Relaxed structures: P-6m2 GaSe(0001) on Fd-3m Si(111)

1 cell of GaSe(0001) on 1 of Si(111), with [2-1-10] along [10-1]; the film is strained by +2.1% and +2.1% in the plane and −1.2% along its normal. The learned potential PET-MAD placed the film on the substrate, for up to three pairs of terminations. DFT then relaxed up to 6 Å on each side of the interface, with the rest of the substrate held and the rest of the film rigid, and the same atoms of each slab alone.

The strained slab of P-6m2 GaSe(0001) alone (8 Ga and 8 Se atoms), relaxed in r2SCAN+rVV10:
16
Lattice="3.8403 0 0 -1.9202 3.3258 0 0 0 43.2" pbc="T T F"
Se 1.939 3.277 7.372
Ga 1.939 1.059 8.499
Ga 1.936 1.059 10.942
Se 1.936 3.276 12.068
Se 1.95 1.064 15.299
Ga 0.03 2.172 16.423
Ga 0.026 2.176 18.858
Se 1.945 1.068 19.982
Se 1.942 3.27 23.215
Ga 1.942 1.054 24.34
Ga 1.937 1.059 26.776
Se 1.936 3.276 27.9
Se 1.95 1.064 31.131
Ga 0.031 2.173 32.257
Ga 0.026 2.171 34.701
Se 1.947 1.064 35.828

The interface (8 Ga, 1 H, 8 Se and 16 Si atoms), relaxed in r2SCAN+rVV10:
33
Lattice="3.8403 0 0 -1.9202 3.3258 0 0 0 69.12" pbc="T T F"
H 0.012 0.006 6.934
Si 0.009 0.004 8.428
Si 1.928 1.111 9.184
Si 1.929 1.112 11.533
Si 0.01 2.22 12.313
Si 0 2.217 14.659
Si 0 0 15.443
Si 0 0 17.795
Si 1.92 1.109 18.579
Si 1.92 1.109 20.931
Si 0 2.217 21.715
Si 0 2.217 24.066
Si 0 0 24.85
Si -1.905 3.314 27.211
Si 1.936 1.096 27.996
Si 1.926 1.096 30.363
Si 0.003 2.206 31.066
Se 1.874 3.316 33.648
Ga 1.877 1.097 34.79
Ga 1.889 1.091 37.234
Se 1.889 3.309 38.354
Se -0.034 2.185 41.587
Ga 1.886 3.294 42.713
Ga 1.88 3.299 45.149
Se -0.04 2.191 46.272
Se 1.894 3.304 49.504
Ga 1.893 1.087 50.627
Ga 1.889 1.091 53.062
Se 1.889 3.309 54.186
Se -0.034 2.185 57.419
Ga 1.887 3.294 58.547
Ga 1.883 3.292 60.991
Se -0.037 2.185 62.119

The strained slab of P-6m2 GaSe(0001) alone (8 Ga and 8 Se atoms), relaxed in r2SCAN+rVV10:
16
Lattice="3.8403 0 0 -1.9202 3.3258 0 0 0 43.2" pbc="T T F"
Se 1.918 3.284 7.371
Ga 1.917 1.067 8.497
Ga 1.916 1.068 10.939
Se 1.916 3.285 12.064
Se -0.007 2.161 15.297
Ga 1.913 3.27 16.422
Ga 1.907 3.276 18.859
Se -0.013 2.167 19.982
Se 1.921 3.281 23.214
Ga 1.92 1.064 24.337
Ga 1.917 1.067 26.772
Se 1.916 3.285 27.896
Se -0.007 2.161 31.129
Ga 1.914 3.271 32.257
Ga 1.91 3.269 34.701
Se -0.01 2.162 35.829
